Relaxed surfaces of Ca3Zn2As2Se2 (R-3m)

Miller indices refer to the conventional cell with roughly a = 4.2 Å, c = 41.4 Å. A slab's termination, or an adsorbate's site, needn't be the most stable one. Unless it was free, the lattice is the bulk crystal's, which may come from another functional.

A (10-17) slab (8 As, 12 Ca, 8 Se and 8 Zn atoms), relaxed in r2SCAN+rVV10:
36
Lattice="4.148 0 0 -2.074 16.1394 0 0 0 26.1958" pbc="T T F"
Zn 0 6.715 8.076
As 2.074 7.992 8.067
Ca 0 10.127 8.3
Se 2.074 12.192 8.282
Se 0 0.198 8.556
Ca 0 14.251 8.552
Ca 2.074 2.246 8.81
As 0 4.407 8.777
Zn 2.074 5.586 9.584
Zn 2.074 8.502 10.538
As 0 9.793 11.206
Ca 2.074 11.952 11.252
Se 0 14.045 11.431
Ca 2.074 16.136 11.532
Se 2.074 2.081 11.706
Ca 0 4.182 11.832
As 2.074 6.338 11.959
Zn 0 7.609 12.558
Zn 0 10.396 13.638
As 2.074 11.667 14.237
Ca 0 13.823 14.364
Se 2.074 15.924 14.49
Ca 2.074 1.869 14.664
Se 0 3.96 14.765
Ca 2.074 6.053 14.943
As 0 8.212 14.99
Zn 2.074 9.503 15.658
Zn 2.074 12.419 16.611
As 0 13.598 17.419
Ca 2.074 15.759 17.386
Se 2.074 1.668 17.64
Ca 0 3.753 17.644
Se 2.074 5.812 17.914
Ca 0 7.878 17.896
As 2.074 10.013 18.129
Zn 0 11.29 18.119

A (0001) slab (2 As, 3 Ca, 2 Se and 2 Zn atoms), relaxed in r2SCAN+rVV10:
9
Lattice="4.148 0 0 -2.074 3.5922 0 0 0 26.9961" pbc="T T F"
Zn 0 0 7.767
As 0 2.395 8.149
Ca 2.074 1.197 10.075
Se 0 0 11.786
Ca 0 2.395 13.498
Se 2.074 1.197 15.211
Ca 0 0 16.921
As 0 2.395 18.847
Zn 2.074 1.197 19.229

A (1 0 -1 10) slab (8 As, 12 Ca, 8 Se and 8 Zn atoms), relaxed in r2SCAN+rVV10:
36
Lattice="4.148 0 0 0 18.2648 0 0 0 24.5809" pbc="T T F"
As 0 3.892 7.451
Ca 2.074 1.766 7.813
Zn 2.074 4.935 8.042
Se 0 17.932 7.956
Ca 2.074 15.931 8.292
Se 0 13.838 8.379
Ca 2.074 11.849 8.702
As 0 9.698 8.821
Zn 2.074 8.46 8.997
As 2.074 6.329 10.164
Ca 0 4.086 10.456
Se 2.074 2.053 10.747
Zn 0 7.613 10.706
Ca 0 18.26 10.904
Zn 0 10.583 11.194
Se 2.074 16.163 11.192
Ca 0 14.108 11.334
As 2.074 11.943 11.639
As 0 8.677 12.942
Ca 2.074 6.511 13.247
Se 0 4.457 13.389
Zn 2.074 10.036 13.387
Ca 2.074 2.36 13.677
Se 0 0.302 13.834
Zn 2.074 13.007 13.874
Ca 2.074 16.534 14.125
As 0 14.291 14.417
Zn 0 12.16 15.584
As 2.074 10.922 15.76
Ca 0 8.771 15.879
Se 2.074 6.782 16.202
Ca 0 4.689 16.288
Zn 0 15.685 16.539
Se 2.074 2.688 16.625
Ca 0 0.589 16.768
As 2.074 16.727 17.13
